Relaxed structures from a DFT study of a free-standing (110) film of 7 cation layers cut from zinc blende (F-43m) AlN; indexed on a 4.4 × 4.4 × 4.4 Å cell, bare

They can include metastable forms, forms that only their symmetry keeps from distorting, and reference structures, such as a clean host or a free molecule. Many lattices were held, and may come from another functional. Learned potentials proposed many of the starting structures, and made any amorphous part.

A film (7 Al and 7 N atoms), relaxed in r2SCAN+rVV10:
14
Lattice="3.0847 0 0 0 4.3624 0 0 0 23.2" pbc="T T F"
N 1.578 3.315 6.988
Al 0.035 4.184 7.163
N 0.035 1.106 8.506
Al 1.577 2.181 8.467
Al 0.035 0 10.068
N 1.578 3.269 10.053
N 0.035 1.095 11.6
Al 1.577 2.187 11.6
Al 0.035 0 13.132
N 1.577 3.269 13.147
N 0.035 1.106 14.694
Al 1.577 2.181 14.733
Al 0.035 4.184 16.037
N 1.577 3.315 16.212
